Relaxed crystal structures

MgCoTi(PO4)3 (R3c), relaxed in r2SCAN+U:
{"group": "R3c", "cell": {"a": 8.545, "c": 20.336}, "sites": [["Mg", "6a", 0, 0, -0.0002], ["Co", "6a", 0, 0, 0.1407], ["Ti", "6a", 0, 0, 0.3527], ["P", "18b", -0.0009, 0.2947, 0.2453], ["O", "18b", 0.0037, 0.191, 0.3068], ["O", "18b", 0.0191, 0.1822, 0.922], ["O", "18b", 0.1426, 0.4636, 0.8504], ["O", "18b", 0.1661, 0.4826, 0.2384]]}

MgCoTi(AsO4)3 (R3c), relaxed in r2SCAN+U:
{"group": "R3c", "cell": {"a": 8.893, "c": 20.734}, "sites": [["Mg", "6a", 0, 0, -0.0008], ["Co", "6a", 0, 0, 0.1387], ["Ti", "6a", 0, 0, 0.3551], ["As", "18b", -0.0008, 0.2944, 0.2453], ["O", "18b", 0.0001, 0.1831, 0.3114], ["O", "18b", 0.0182, 0.1736, 0.9241], ["O", "18b", 0.147, 0.4682, 0.845], ["O", "18b", 0.1733, 0.4924, 0.2364]]}

MgCoZr(PO4)3 (R3c), relaxed in r2SCAN+U:
{"group": "R3c", "cell": {"a": 8.691, "c": 20.824}, "sites": [["Mg", "6a", 0, 0, 0.003], ["Co", "6a", 0, 0, 0.1431], ["Zr", "6a", 0, 0, 0.3538], ["P", "18b", 0.0071, 0.3011, 0.2452], ["O", "18b", 0.0184, 0.2064, 0.3053], ["O", "18b", 0.0159, 0.188, 0.9231], ["O", "18b", 0.1378, 0.4675, 0.852], ["O", "18b", 0.1691, 0.4877, 0.2384]]}

MgScTi(PO4)3 (R3c), relaxed in r2SCAN+U:
{"group": "R3c", "cell": {"a": 8.629, "c": 20.729}, "sites": [["Mg", "6a", 0, 0, -0.0011], ["Sc", "6a", 0, 0, 0.1417], ["Ti", "6a", 0, 0, 0.353], ["P", "18b", -0.0065, 0.2939, 0.2476], ["O", "18b", -0.0015, 0.1886, 0.308], ["O", "18b", 0.0152, 0.1774, 0.9243], ["O", "18b", 0.1479, 0.4545, 0.855], ["O", "18b", 0.1614, 0.4777, 0.2387]]}

CaCoTi(AsO4)3 (R3c), relaxed in r2SCAN+U:
{"group": "R3c", "cell": {"a": 8.914, "c": 22.035}, "sites": [["Ca", "6a", 0, 0, -0.0011], ["Co", "6a", 0, 0, 0.1417], ["Ti", "6a", 0, 0, 0.352], ["As", "18b", -0.0008, 0.2879, 0.2453], ["O", "18b", -0.0175, 0.1722, 0.3085], ["O", "18b", 0.0305, 0.1813, 0.9148], ["O", "18b", 0.1361, 0.4825, 0.8477], ["O", "18b", 0.1726, 0.4867, 0.2453]]}

MgGaTi(PO4)3 (R3c), relaxed in r2SCAN+U:
{"group": "R3c", "cell": {"a": 8.502, "c": 20.406}, "sites": [["Mg", "6a", 0, 0, -0.0017], ["Ga", "6a", 0, 0, 0.1398], ["Ti", "6a", 0, 0, 0.3527], ["P", "18b", 0.0016, 0.2952, 0.2451], ["O", "18b", 0.0059, 0.1927, 0.3069], ["O", "18b", 0.0193, 0.1833, 0.9214], ["O", "18b", 0.1415, 0.4685, 0.8509], ["O", "18b", 0.1687, 0.4856, 0.239]]}

CaCoZr(PO4)3 (R3c), relaxed in r2SCAN+U:
{"group": "R3c", "cell": {"a": 8.726, "c": 22.03}, "sites": [["Ca", "6a", 0, 0, 0.0015], ["Co", "6a", 0, 0, 0.1462], ["Zr", "6a", 0, 0, 0.3519], ["P", "18b", 0.0077, 0.2966, 0.246], ["O", "18b", -0.0024, 0.1935, 0.3036], ["O", "18b", 0.0179, 0.1914, 0.9154], ["O", "18b", 0.1316, 0.477, 0.8551], ["O", "18b", 0.1721, 0.4808, 0.2472]]}
